Relaxed point defects in As2S3 (P-1)

Each is one defect in a periodic cell, named by the atoms that it adds and removes. Nearby atoms may have rearranged, and its site needn't be the most stable one. Unless it was free, the lattice is the bulk crystal's, which may come from another functional.

Ge in place of one As atom (As23GeS36, charge +1), relaxed in r2SCAN+rVV10:
60
Lattice="5.7815 8.8072 -0.0087 2.4604 -6.6726 9.7195 9.0359 -2.1342 -9.7686" pbc="T T T"
S 9.891 -1.194 -8.596
S 11.046 1.762 -7.348
S 12.516 6.141 -7.198
As 10.211 -0.204 -6.573
As 13.378 4.137 -6.534
S 8.152 0.693 -6.152
S 9.656 -3.798 -6.108
S 12.679 -2.688 -3.765
S 5.105 1.566 -3.663
S 10.926 1.601 -3.735
As 10.553 -2.018 -3.477
As 12.98 2.501 -3.365
As 7.127 2.499 -3.257
S 6.685 -3.14 -3.098
As 10.399 6.749 -3.075
S 9.779 -3.918 -2.557
S 8.017 0.509 -2.531
S 9.372 4.867 -2.413
S 13.705 0.766 -2.148
As 10.004 1.152 -1.696
S 12.459 4.133 -1.725
As 13.322 -3.268 -1.646
As 4.203 1.135 -1.606
As 15.88 1.267 -1.608
As 7.397 5.602 -1.62
S 10.643 -1.043 -1.353
S 12.742 -5.431 -1.265
S 6.83 3.432 -1.206
S 4.803 -0.988 -1.082
Ge 8.598 -2.771 -0.948
S 10.403 -3.559 1.003
S 6.563 0.984 1.146
S 4.561 -3.445 1.185
S 12.382 0.954 1.16
S 4.616 5.356 1.168
As 9.689 -5.688 1.518
As 1.5 -1.191 1.605
As 7.074 -1.181 1.573
As 13.033 -1.177 1.568
As 4.001 3.214 1.602
As 9.722 3.224 1.577
S 9.192 -0.559 2.123
S 7.718 -4.924 2.308
S 7.746 3.881 2.442
S 3.473 -0.508 2.455
As 9.982 -2.474 3.029
As 6.897 -6.868 3.2
As 4.287 -2.488 3.243
As 6.931 1.897 3.199
S 12.031 -1.686 3.56
S 10.621 2.767 3.622
S 6.343 -1.597 3.684
S 4.878 2.759 3.666
S 9.041 -0.565 6.037
S 7.592 3.718 6.044
As 3.91 -4.257 6.453
As 6.978 0.265 6.524
S 4.703 -6.239 7.254
S 6.307 -1.736 7.354
S 7.276 1.22 8.582

Ge in place of one As atom (As23GeS36, atomic moments summing to 0.7 μB), loosely relaxed in r2SCAN+rVV10:
60
Lattice="5.7815 8.8072 -0.0087 2.4604 -6.6726 9.7195 9.0359 -2.1342 -9.7686" pbc="T T T"
S 9.917 -1.267 -8.63
S 12.518 6.119 -7.44
S 11.064 1.697 -7.174
Ge 10.091 -0.271 -6.57
As 13.317 4.156 -6.611
S 9.592 -3.796 -6.156
S 8.04 0.589 -6.015
S 6.607 -2.726 -3.731
S 12.439 -2.739 -3.725
S 5.161 1.633 -3.66
S 10.929 1.66 -3.675
As 10.399 -1.838 -3.333
As 12.999 2.505 -3.255
As 4.558 -1.885 -3.245
As 7.219 2.499 -3.233
S 9.52 -3.812 -2.618
S 9.534 4.943 -2.473
S 8.056 0.543 -2.414
S 13.803 0.547 -2.417
As 13.304 -3.179 -1.653
As 7.565 -3.149 -1.703
As 4.302 1.197 -1.592
As 10.058 1.217 -1.613
As 15.816 1.19 -1.623
As 7.547 5.614 -1.641
S 10.665 -0.94 -1.254
S 12.651 -5.298 -1.184
S 4.904 -0.95 -1.19
S 6.93 3.481 -1.192
S 12.751 3.524 -1.228
S 10.405 -3.546 1.146
S 6.648 0.974 1.148
S 12.351 0.964 1.139
S 4.588 5.273 1.138
S 4.596 -3.433 1.188
As 12.946 -1.188 1.535
As 9.71 -5.66 1.617
As 1.488 -1.253 1.568
As 7.219 -1.18 1.558
As 3.948 3.152 1.638
As 9.747 3.236 1.6
S 9.255 -0.56 2.309
S 7.71 -4.925 2.385
S 7.765 3.9 2.439
S 3.435 -0.524 2.461
As 4.32 -2.48 3.24
As 10.054 -2.519 3.151
As 6.965 1.911 3.205
As 12.686 1.92 3.186
S 6.374 -1.592 3.637
S 12.1 -1.634 3.605
S 4.906 2.727 3.672
S 10.632 2.766 3.65
S 9.113 -0.619 6.023
S 7.654 3.783 6.088
As 7.062 0.237 6.479
As 3.927 -4.163 6.552
S 6.235 -1.737 7.257
S 4.741 -6.125 7.357
S 7.381 1.172 8.536

Ge in place of one As atom (As47GeS72, charge -1), relaxed in r2SCAN+rVV10:
120
Lattice="-11.4963 8.8069 0.0491 2.5048 10.9416 9.7406 9.0582 6.6729 -9.758" pbc="T T T"
S 2.177 11.996 -8.565
As -0.961 14.352 -8.161
As 7.352 9.865 -8.026
S 6.797 6.155 -7.353
S -0.437 10.562 -7.266
S 5.288 10.569 -7.349
S 1.065 14.966 -7.347
As 4.512 8.626 -6.508
As -3.86 12.998 -6.506
As 1.866 13.011 -6.539
Ge -1.175 17.379 -6.329
S 2.434 9.438 -6.055
S -1.815 13.823 -6.071
S 3.93 13.856 -6.09
S 8.166 9.528 -5.986
S 0.878 14.849 -3.675
S 6.647 14.847 -3.668
S 0.873 6.029 -3.648
S -6.345 10.442 -3.596
S -0.588 10.439 -3.622
S 5.174 10.45 -3.649
S -4.863 14.843 -3.628
S -0.567 19.272 -3.6
As -1.178 6.894 -3.207
As 4.585 6.905 -3.234
As -4.292 11.303 -3.158
As 1.467 11.301 -3.189
As 7.239 11.292 -3.214
As -1.179 15.704 -3.226
As 4.598 15.713 -3.228
As 1.491 20.11 -3.169
S 3.753 4.93 -2.455
S 3.757 13.742 -2.453
S 9.525 13.734 -2.472
S -3.47 9.333 -2.358
S 2.292 9.34 -2.375
S -1.992 13.722 -2.413
S 2.312 18.142 -2.36
S -3.445 18.141 -2.328
As -3.984 5.599 -1.578
As 1.778 5.602 -1.592
As -1.464 9.988 -1.561
As 4.304 10.003 -1.589
As -3.968 14.409 -1.573
As 1.773 14.427 -1.621
As 7.551 14.414 -1.617
As 4.322 18.798 -1.568
As -7.231 9.984 -1.538
As -1.435 18.803 -1.54
S -0.853 7.846 -1.159
S 4.914 7.86 -1.187
S 1.155 12.295 -1.156
S 6.921 12.289 -1.169
S 10.704 16.644 -1.189
S -0.826 16.658 -1.168
S 4.934 16.654 -1.173
S 1.161 3.471 -1.14
S -6.612 7.841 -1.144
S -4.611 12.284 -1.123
S 1.199 21.101 -1.129
S -1.129 5.348 1.202
S -4.888 9.78 1.207
S 0.885 9.772 1.198
S -1.095 14.146 1.181
S 4.664 14.138 1.166
S -6.767 14.16 1.185
S -4.843 18.592 1.22
S 0.916 18.578 1.203
S 6.662 18.565 1.201
S -1.071 22.939 1.19
S -10.623 9.778 1.253
As -4.254 7.645 1.612
As 1.494 7.621 1.615
As -1.733 12.017 1.645
As 4.025 12.013 1.621
As -7.561 12.069 1.644
As -4.225 16.448 1.624
As 1.531 16.437 1.599
As 7.298 16.435 1.6
As -1.711 20.822 1.648
As 4.049 20.815 1.636
S -2.256 8.306 2.415
S 3.504 8.29 2.388
S -2.211 17.108 2.41
S 3.538 17.095 2.395
S -3.704 12.705 2.484
S 2.051 12.698 2.472
S -9.462 12.787 2.516
S -3.683 21.509 2.508
As -1.439 6.328 3.219
As 1.216 10.719 3.243
As -7.152 15.113 3.203
As -1.404 15.137 3.215
As 4.356 15.127 3.203
As -4.57 10.737 3.254
As -4.517 19.532 3.272
As 1.243 19.534 3.252
S 0.612 7.209 3.671
S -6.608 11.594 3.69
S -0.828 11.595 3.695
S 4.929 11.589 3.672
S -5.107 16.01 3.673
S 0.657 15.981 3.659
S 6.409 15.971 3.657
S -0.808 20.392 3.703
S -3.856 12.573 6.13
S 1.895 12.585 6.13
S -8.143 16.972 6.116
S -2.374 16.975 6.107
As 1.305 9.037 6.518
As -4.426 17.842 6.543
As -1.798 13.424 6.574
As 3.953 13.439 6.555
S -5.263 15.868 7.308
S 0.498 15.862 7.31
S -0.976 11.46 7.386
S -6.719 20.269 7.378
As 1.033 12.117 8.198
As -7.235 16.556 8.17
S -2.108 14.411 8.608

P in place of one S atom (As24PS35, charge -1), loosely relaxed in r2SCAN+rVV10:
60
Lattice="5.7815 8.8072 -0.0087 2.4604 -6.6726 9.7195 9.0359 -2.1342 -9.7686" pbc="T T T"
S 9.9 -1.182 -8.587
S 12.518 6.194 -7.379
S 11.06 1.728 -7.287
As 10.231 -0.247 -6.526
As 13.305 4.271 -6.44
S 9.619 -3.72 -6.059
S 8.182 0.637 -6.1
P 6.77 -2.846 -3.796
S 12.351 -2.787 -3.71
S 10.905 1.628 -3.706
S 5.148 1.67 -3.659
As 10.472 6.843 -3.368
As 10.265 -1.977 -3.224
As 7.206 2.515 -3.204
As 12.951 2.522 -3.223
S 13.794 0.495 -2.508
S 9.542 4.916 -2.528
S 8.022 0.544 -2.425
S 9.541 -3.912 -2.329
As 7.462 -3.22 -1.663
As 13.265 -3.207 -1.668
As 15.763 1.173 -1.665
As 7.594 5.622 -1.659
As 4.284 1.131 -1.605
As 10.038 1.205 -1.645
S 4.945 -0.98 -1.267
S 12.682 -5.352 -1.2
S 10.65 -0.93 -1.22
S 12.712 3.378 -1.162
S 6.917 3.513 -1.17
S 4.596 -3.477 1.125
S 10.359 -3.466 1.115
S 12.363 0.951 1.136
S 6.633 0.971 1.15
S 4.577 5.395 1.235
As 7.231 -1.181 1.531
As 12.992 -1.184 1.542
As 9.748 -5.601 1.562
As 1.428 -1.2 1.622
As 9.763 3.199 1.575
As 4.019 3.253 1.609
S 9.24 -0.532 2.343
S 7.766 -4.93 2.408
S 3.464 -0.544 2.356
S 7.79 3.881 2.441
As 4.307 -2.497 3.166
As 10.059 -2.5 3.154
As 6.958 1.904 3.209
As 12.721 1.903 3.184
S 6.358 -1.625 3.6
S 12.114 -1.642 3.603
S 10.672 2.778 3.629
S 4.914 2.762 3.664
S 9.095 -0.637 6.022
S 7.649 3.767 6.063
As 3.928 -4.197 6.529
As 7.049 0.22 6.485
S 4.733 -6.175 7.299
S 6.214 -1.749 7.261
S 7.377 1.177 8.527

P in place of one S atom (As24PS35, charge +1), loosely relaxed in r2SCAN+rVV10:
60
Lattice="5.7815 8.8072 -0.0087 2.4604 -6.6726 9.7195 9.0359 -2.1342 -9.7686" pbc="T T T"
S 9.873 -1.255 -8.598
S 11.026 1.75 -7.455
S 12.566 6.163 -7.485
As 13.31 4.182 -6.652
As 10.209 -0.195 -6.612
S 9.58 -3.808 -6.1
S 8.173 0.676 -6.136
S 10.879 2.173 -3.929
S 12.506 -2.951 -3.719
S 6.647 -2.61 -3.715
S 5.249 1.497 -3.561
As 10.635 -1.751 -3.469
As 13.054 2.671 -3.493
As 4.543 -1.85 -3.21
As 7.273 2.388 -3.125
P 13.45 0.375 -2.901
S 9.51 4.959 -2.477
S 9.705 -3.414 -2.32
S 8.404 0.503 -2.301
As 10.295 1.658 -1.821
As 7.525 -3.022 -1.675
S 11.769 -0.253 -1.722
As 13.238 -3.456 -1.571
As 4.159 1.158 -1.557
As 7.525 5.54 -1.551
As 15.331 0.863 -1.445
S 13.002 3.533 -1.373
S 12.43 -5.513 -1.113
S 4.827 -0.96 -1.125
S 7.012 3.373 -1.081
S 10.387 -3.359 1.146
S 4.674 5.27 1.127
S 4.514 -3.54 1.157
S 6.586 0.936 1.219
S 12.41 1.055 1.153
As 9.752 -5.507 1.533
As 12.968 -1.113 1.531
As 3.985 3.165 1.543
As 1.481 -1.239 1.629
As 7.248 -1.197 1.589
As 9.69 3.146 1.697
S 7.774 -4.835 2.386
S 9.238 -0.485 2.393
S 3.47 -0.572 2.454
S 7.756 3.819 2.654
As 6.998 -6.81 3.204
As 4.308 -2.559 3.203
As 10.099 -2.433 3.208
As 6.857 1.827 3.297
S 6.371 -1.706 3.63
S 12.154 -1.532 3.608
S 4.788 2.717 3.632
S 10.717 2.793 3.702
S 9.015 -0.777 6.128
S 7.267 3.592 6.331
As 6.907 -0.07 6.533
As 3.591 -4.353 6.629
S 4.635 -6.27 7.338
S 6.131 -2.079 7.334
S 7.06 0.902 8.6

P in place of one S atom (As24PS35, atomic moments summing to 0.5 μB), relaxed in r2SCAN+rVV10:
60
Lattice="5.7815 8.8072 -0.0087 2.4604 -6.6726 9.7195 9.0359 -2.1342 -9.7686" pbc="T T T"
S 9.951 -1.15 -8.573
S 12.581 6.13 -7.373
S 11.103 1.745 -7.259
As 13.408 4.164 -6.569
As 10.259 -0.234 -6.505
S 9.682 -3.768 -6.136
S 8.203 0.63 -6.072
S 6.594 -2.779 -3.688
S 12.293 -2.78 -3.743
S 10.818 1.621 -3.692
S 5.117 1.659 -3.66
As 10.248 -1.913 -3.268
As 12.923 2.401 -3.272
As 10.329 6.912 -3.269
As 7.18 2.5 -3.208
S 9.45 -3.898 -2.498
S 9.489 4.94 -2.512
P 13.747 0.406 -2.391
S 7.959 0.532 -2.372
As 13.235 -3.157 -1.697
As 7.522 5.637 -1.652
As 7.466 -3.26 -1.642
As 4.254 1.202 -1.599
As 9.99 1.178 -1.622
As 15.775 1.193 -1.577
S 12.649 -5.296 -1.203
S 4.849 -0.951 -1.206
S 10.609 -0.968 -1.221
S 12.669 3.389 -1.236
S 6.876 3.516 -1.186
S 4.626 -3.469 1.136
S 10.402 -3.497 1.114
S 12.423 0.928 1.122
S 6.684 0.997 1.144
S 4.666 5.304 1.165
As 7.266 -1.162 1.516
As 13.038 -1.213 1.545
As 9.785 -5.627 1.581
As 1.521 -1.165 1.576
As 4.023 3.183 1.634
As 9.787 3.207 1.587
S 9.292 -0.529 2.29
S 7.794 -4.942 2.398
S 3.535 -0.515 2.364
S 7.83 3.881 2.486
As 10.08 -2.489 3.135
As 6.972 -6.91 3.178
As 4.363 -2.475 3.173
As 7.008 1.887 3.217
S 6.422 -1.607 3.588
S 12.139 -1.642 3.596
S 10.708 2.762 3.628
S 4.955 2.737 3.681
S 9.072 -0.587 6.021
S 7.583 3.787 6.132
As 3.876 -4.152 6.538
As 7.041 0.301 6.539
S 6.174 -1.689 7.213
S 4.695 -6.117 7.345
S 7.427 1.191 8.591

Hg in place of one As atom (As23HgS36, charge -1), relaxed in r2SCAN+rVV10:
60
Lattice="5.7815 8.8072 -0.0087 2.4604 -6.6726 9.7195 9.0359 -2.1342 -9.7686" pbc="T T T"
S 12.525 6.13 -7.348
S 11.313 2.197 -7.2
Hg 9.924 0.06 -7.131
As 13.561 4.22 -6.622
S 9.741 -3.496 -6.222
S 7.861 0.688 -5.947
S 6.573 -2.797 -3.688
S 12.377 -2.793 -3.667
S 10.89 1.558 -3.697
S 5.139 1.601 -3.641
As 10.326 -1.89 -3.282
As 12.951 2.425 -3.28
As 7.199 2.464 -3.217
As 10.311 6.871 -3.233
S 9.472 -3.881 -2.574
S 8.015 0.511 -2.375
S 13.767 0.478 -2.423
S 9.488 4.906 -2.436
As 7.509 -3.248 -1.657
As 13.271 -3.24 -1.617
As 15.776 1.123 -1.61
As 4.229 1.161 -1.592
As 10.042 1.161 -1.615
As 7.492 5.594 -1.623
S 12.616 -5.364 -1.173
S 4.845 -0.98 -1.172
S 10.609 -0.998 -1.204
S 12.695 3.418 -1.232
S 6.881 3.466 -1.176
S 1.304 0.771 0.72
S 5.01 5.423 1.142
S 10.239 -3.523 1.173
S 12.334 0.887 1.222
S 6.663 1.001 1.15
S 4.639 -3.453 1.254
As 1.76 -1.244 1.533
As 12.984 -1.263 1.63
As 7.262 -1.139 1.559
As 9.754 3.222 1.644
As 4.012 3.423 1.572
As 9.521 -5.63 1.715
S 9.282 -0.509 2.317
S 7.493 -4.92 2.391
S 3.66 -0.507 2.504
S 7.792 3.916 2.478
As 9.997 -2.493 3.18
As 6.946 1.941 3.213
As 12.638 1.9 3.249
As 4.419 -2.476 3.303
S 4.907 2.804 3.611
S 12.067 -1.691 3.681
S 6.499 -1.621 3.658
S 10.552 2.683 3.701
S 9.079 -0.666 6.021
S 7.6 3.758 6.097
As 3.876 -4.185 6.529
As 7.017 0.185 6.463
S 4.733 -6.174 7.207
S 6.184 -1.793 7.244
S 7.341 1.11 8.515

Hg in place of one As atom (As23HgS36, charge +1), loosely relaxed in r2SCAN+rVV10:
60
Lattice="5.7815 8.8072 -0.0087 2.4604 -6.6726 9.7195 9.0359 -2.1342 -9.7686" pbc="T T T"
S 10.214 -0.959 -8.73
S 12.488 6.042 -7.671
S 10.99 0.327 -7.353
As 13.113 4.088 -6.696
S 9.495 -3.765 -6.289
Hg 8.637 -1.498 -5.777
S 7.979 0.774 -5.805
S 6.605 -2.753 -3.746
S 12.471 -2.68 -3.71
S 5.185 1.698 -3.672
S 10.974 1.662 -3.711
As 4.564 -1.831 -3.258
As 10.439 -1.818 -3.266
As 13.023 2.53 -3.252
As 7.25 2.537 -3.22
S 9.56 -3.804 -2.602
S 9.566 4.984 -2.493
S 8.065 0.575 -2.375
S 13.824 0.578 -2.395
As 7.605 -3.122 -1.709
As 13.365 -3.124 -1.655
As 15.832 1.245 -1.609
As 4.31 1.269 -1.628
As 10.089 1.256 -1.647
As 7.58 5.654 -1.642
S 12.687 -5.234 -1.212
S 4.937 -0.877 -1.221
S 10.683 -0.909 -1.214
S 6.949 3.53 -1.184
S 12.749 3.573 -1.24
S 4.623 -3.326 1.146
S 12.349 1.095 1.112
S 4.174 5.084 1.148
S 10.55 -3.612 1.24
S 6.8 1.017 1.177
As 12.794 -1.09 1.442
As 1.712 -1.022 1.482
As 9.75 3.343 1.531
As 7.303 -1.161 1.581
As 4.099 2.817 1.606
As 9.74 -5.652 1.78
S 7.695 -4.807 2.284
S 9.336 -0.571 2.358
S 7.764 3.993 2.402
S 3.513 -0.434 2.604
As 6.899 -6.737 3.162
As 4.394 -2.471 3.234
As 10.137 -2.523 3.2
As 7.08 1.983 3.223
S 12.18 -1.582 3.575
S 10.607 2.87 3.597
S 6.432 -1.564 3.651
S 4.966 2.733 3.682
S 9.158 -0.564 6.026
S 7.656 3.837 6.096
As 3.938 -4.108 6.525
As 7.119 0.308 6.492
S 6.286 -1.679 7.231
S 4.769 -6.079 7.289
S 7.436 1.232 8.558

Hg in place of one As atom (As23HgS36, atomic moments summing to 0.7 μB), loosely relaxed in r2SCAN+rVV10:
60
Lattice="5.7815 8.8072 -0.0087 2.4604 -6.6726 9.7195 9.0359 -2.1342 -9.7686" pbc="T T T"
S 9.901 -1.155 -8.58
S 12.527 6.155 -7.546
S 11.027 1.731 -7.267
As 13.309 4.24 -6.604
As 10.188 -0.245 -6.505
S 9.592 -3.749 -6.121
S 8.138 0.634 -6.096
S 6.474 -2.078 -4.009
S 12.519 -2.603 -3.745
S 10.964 1.536 -3.613
S 5.209 1.716 -3.636
As 4.37 -1.676 -3.362
As 7.317 2.431 -3.182
As 10.396 -2.028 -3.132
As 13.049 2.285 -3.103
S 9.63 5.029 -2.604
S 13.907 0.315 -2.365
S 9.793 -3.942 -2.269
S 8.071 0.46 -2.344
Hg 7.061 -3.521 -2.222
As 13.355 -3.093 -1.694
As 10.082 1.142 -1.558
As 15.883 1.079 -1.607
As 4.319 1.304 -1.569
As 7.663 5.572 -1.626
S 12.421 -5.136 -1.304
S 4.752 -0.884 -1.236
S 10.747 -0.968 -1.129
S 12.808 3.222 -1.051
S 7.095 3.444 -1.139
S 4.519 -3.494 1.101
S 10.351 -3.454 1.138
S 6.601 0.934 1.171
S 12.293 0.941 1.156
S 4.581 5.295 1.178
As 7.254 -1.204 1.54
As 12.927 -1.195 1.545
As 9.728 -5.59 1.555
As 1.447 -1.177 1.59
As 9.707 3.18 1.592
As 3.96 3.168 1.652
S 7.733 -4.92 2.368
S 3.463 -0.535 2.369
S 9.228 -0.535 2.401
S 7.739 3.857 2.467
As 4.274 -2.512 3.147
As 10.066 -2.512 3.19
As 6.928 1.872 3.228
As 12.696 1.928 3.172
S 6.345 -1.686 3.577
S 12.113 -1.626 3.637
S 10.658 2.811 3.637
S 4.881 2.737 3.693
S 9.165 -0.753 6.045
S 7.646 3.716 6.068
As 3.841 -4.07 6.473
As 7.148 0.141 6.505
S 6.26 -1.813 7.291
S 4.724 -5.943 7.393
S 7.558 1.094 8.531

Hg in place of one As atom (As23HgS36, charge +3), relaxed in r2SCAN+rVV10:
60
Lattice="5.7815 8.8072 -0.0087 2.4604 -6.6726 9.7195 9.0359 -2.1342 -9.7686" pbc="T T T"
S 9.935 -1.127 -8.664
S 11.15 1.676 -7.274
As 13.218 4.038 -6.723
As 10.257 -0.292 -6.558
S 9.219 -3.507 -6.328
S 8.226 0.609 -6.106
S 9.998 5.105 -6.062
S 6.67 -2.756 -3.768
S 12.439 -2.697 -3.756
S 10.965 1.62 -3.685
S 5.106 1.528 -3.581
As 4.615 -1.91 -3.271
As 10.369 -1.887 -3.27
As 7.151 2.479 -3.281
As 13.026 2.472 -3.216
S 9.525 4.882 -2.653
S 9.579 -3.857 -2.546
S 8.057 0.53 -2.503
S 13.79 0.505 -2.308
As 13.322 -3.335 -1.794
As 7.58 -3.162 -1.722
As 9.986 1.33 -1.675
As 7.615 5.565 -1.663
As 4.353 1.064 -1.478
As 15.829 1.146 -1.544
S 4.933 -1.104 -1.164
S 6.939 3.443 -1.238
S 12.741 3.525 -1.231
S 12.602 -5.313 -1.096
S 10.488 -0.899 -1.135
Hg 12.773 -1.433 -0.015
S 10.578 -3.442 1.123
S 4.735 5.21 1.11
S 4.666 -3.468 1.171
S 6.684 0.721 1.156
S 11.295 1.777 1.276
As 1.402 -1.16 1.478
As 9.86 -5.586 1.569
As 4.051 3.077 1.607
As 7.342 -1.388 1.657
As 10.05 3.391 2.106
S 13.807 -0.994 2.195
S 7.883 3.595 2.214
S 3.408 -0.509 2.333
S 7.935 -4.751 2.46
S 9.331 -0.635 2.452
As 6.914 -6.643 3.156
As 10.375 -2.523 3.159
As 4.274 -2.399 3.216
As 7.021 1.672 3.184
S 5.046 2.678 3.633
S 6.343 -1.648 3.71
S 5.129 -5.576 4.128
S 9.1 -0.59 6.055
S 7.677 3.68 6.167
As 7.066 0.24 6.55
As 3.935 -4.282 6.69
S 6.294 -1.793 7.288
S 4.736 -6.215 7.563
S 7.346 1.12 8.649

Hg in place of one As atom (As23HgS36, charge +2, atomic moments summing to 0.7 μB), loosely relaxed in r2SCAN+rVV10:
60
Lattice="5.7815 8.8072 -0.0087 2.4604 -6.6726 9.7195 9.0359 -2.1342 -9.7686" pbc="T T T"
S 9.963 -1.089 -8.624
S 11.041 1.768 -7.168
As 12.977 4.546 -6.979
As 10.21 -0.25 -6.514
S 9.252 -3.55 -6.265
S 8.145 0.579 -6.093
S 6.716 -2.829 -3.75
S 12.561 -2.708 -3.589
S 5.201 1.461 -3.607
S 11.04 1.551 -3.608
As 7.261 2.369 -3.288
As 10.431 6.803 -3.303
As 10.51 -1.907 -3.158
As 13.092 2.479 -3.203
S 9.606 4.804 -2.618
S 9.643 -3.86 -2.483
S 8.163 0.434 -2.436
S 13.915 0.511 -2.392
As 7.624 -3.177 -1.689
As 7.655 5.482 -1.708
As 13.484 -3.246 -1.569
As 15.951 1.13 -1.608
As 10.07 1.274 -1.595
As 4.415 1.049 -1.506
S 7.032 3.347 -1.251
S 4.926 -1.143 -1.2
S 12.822 3.494 -1.185
S 12.728 -5.285 -1.028
S 10.67 -0.929 -0.968
Hg 12.835 -0.954 0.343
S 10.293 -3.602 1.014
S 4.541 5.346 1.028
S 4.564 -3.542 1.246
S 6.449 0.685 1.208
S 11.184 1.663 1.313
As 1.341 -1.145 1.543
S 14.842 -0.265 1.533
As 9.671 -5.704 1.589
As 3.922 3.247 1.626
As 7.082 -1.439 1.691
As 9.945 3.305 2.147
S 7.778 3.543 2.186
S 9.063 -0.672 2.423
S 3.358 -0.559 2.426
S 7.767 -4.915 2.56
As 10.265 -2.506 3.018
S 12.185 -1.504 3.05
As 6.864 1.686 3.205
As 12.564 1.976 3.215
As 4.122 -2.48 3.301
S 4.964 2.81 3.637
S 6.2 -1.754 3.774
S 4.947 -5.79 4.187
S 9.194 -0.75 5.97
S 7.781 3.816 6.131
As 7.177 0.157 6.449
As 4.041 -4.164 6.72
S 6.368 -1.806 7.301
S 4.79 -6.162 7.52
S 7.557 1.112 8.473

Pd in place of one As atom (As23PdS36, charge -1), loosely relaxed in r2SCAN+rVV10:
60
Lattice="5.7815 8.8072 -0.0087 2.4604 -6.6726 9.7195 9.0359 -2.1342 -9.7686" pbc="T T T"
S 9.971 -1.155 -8.563
S 12.554 6.198 -7.627
S 11.064 1.717 -7.154
As 13.292 4.311 -6.591
As 10.214 -0.273 -6.46
S 9.593 -3.724 -6.117
S 8.166 0.622 -6.085
S 6.648 -2.099 -4.074
S 12.06 -2.864 -3.671
S 10.855 1.411 -3.588
S 5.218 1.849 -3.603
As 4.615 -1.542 -3.522
As 7.358 2.481 -3.181
As 9.956 -2.05 -3.121
As 12.929 2.244 -3.071
S 9.964 5.08 -2.827
Pd 6.697 -3.708 -2.401
S 9.03 -3.906 -2.326
S 13.868 0.176 -2.35
S 7.951 0.51 -2.286
As 13.227 -3.067 -1.731
As 4.303 1.322 -1.557
As 7.997 5.624 -1.63
As 15.778 1.005 -1.513
As 10.002 1.092 -1.513
S 4.878 -0.841 -1.323
S 12.631 -5.188 -1.121
S 10.486 -1.068 -1.096
S 12.618 3.177 -1.096
S 7.303 3.556 -1.135
S 4.623 -3.524 1.121
S 10.39 -3.47 1.119
S 12.305 0.951 1.076
S 6.657 0.993 1.189
S 4.573 5.311 1.211
As 12.966 -1.175 1.428
As 7.302 -1.16 1.516
As 9.774 -5.603 1.558
As 1.482 -1.185 1.598
As 9.75 3.168 1.607
As 3.98 3.193 1.703
S 7.785 -4.935 2.379
S 3.514 -0.558 2.363
S 9.271 -0.528 2.421
S 7.805 3.883 2.515
As 12.741 1.891 3.11
As 4.344 -2.519 3.156
As 10.144 -2.508 3.162
As 6.981 1.894 3.269
S 12.201 -1.611 3.534
S 6.409 -1.661 3.557
S 10.718 2.775 3.64
S 4.942 2.762 3.73
S 9.326 -0.727 6.111
S 7.56 3.791 6.217
As 7.274 0.206 6.522
As 3.794 -4.06 6.622
S 6.16 -1.702 7.145
S 4.744 -5.985 7.379
S 7.66 1.077 8.567

Pd in place of one As atom (As23PdS36, charge +1), loosely relaxed in r2SCAN+rVV10:
60
Lattice="5.7815 8.8072 -0.0087 2.4604 -6.6726 9.7195 9.0359 -2.1342 -9.7686" pbc="T T T"
S 12.668 5.946 -7.312
S 9.896 -0.559 -7.213
S 8.064 0.13 -6.601
S 11.291 1.951 -6.644
As 13.48 3.958 -6.517
S 9.839 -4.026 -6.194
Pd 10.727 0.235 -5.173
S 6.499 -2.679 -3.872
S 12.515 -2.679 -3.797
S 5.102 1.614 -3.677
S 10.931 1.873 -3.576
As 10.572 -1.633 -3.48
As 7.143 2.507 -3.26
As 10.226 6.932 -3.342
As 13.168 2.52 -3.224
S 9.489 -3.547 -2.918
S 9.473 4.93 -2.561
S 8.057 0.535 -2.504
S 13.756 0.58 -2.241
As 7.561 -2.94 -1.895
As 13.256 -3.272 -1.684
As 7.509 5.584 -1.661
As 15.885 1.029 -1.601
As 4.246 1.164 -1.604
As 9.957 1.241 -1.538
S 12.463 -5.346 -1.289
S 4.847 -0.992 -1.274
S 10.707 -0.854 -1.343
S 12.877 3.702 -1.302
S 6.914 3.442 -1.202
S 10.552 -3.556 1.02
S 4.479 -3.489 1.043
S 6.642 0.89 1.095
S 12.594 0.946 1.105
As 9.609 -5.6 1.211
S 4.63 5.078 1.231
As 7.176 -1.279 1.456
As 13.105 -1.24 1.522
As 9.777 3.176 1.593
As 1.106 -0.724 1.744
As 3.854 3.054 1.917
S 3.343 -0.394 1.951
S 9.212 -0.652 2.238
S 7.826 -4.904 2.392
S 7.806 3.75 2.503
As 10.114 -2.579 3.037
As 4.071 -2.341 2.972
As 7.024 -6.908 3.175
As 7.046 1.722 3.186
S 6.172 -1.64 3.484
S 12.11 -1.615 3.533
S 10.747 2.724 3.612
S 5.042 2.563 3.81
S 9.042 -0.71 6.001
S 7.576 3.631 6.066
As 6.967 0.09 6.433
As 3.831 -4.241 6.478
S 6.15 -1.893 7.223
S 4.668 -6.159 7.363
S 7.256 0.966 8.511
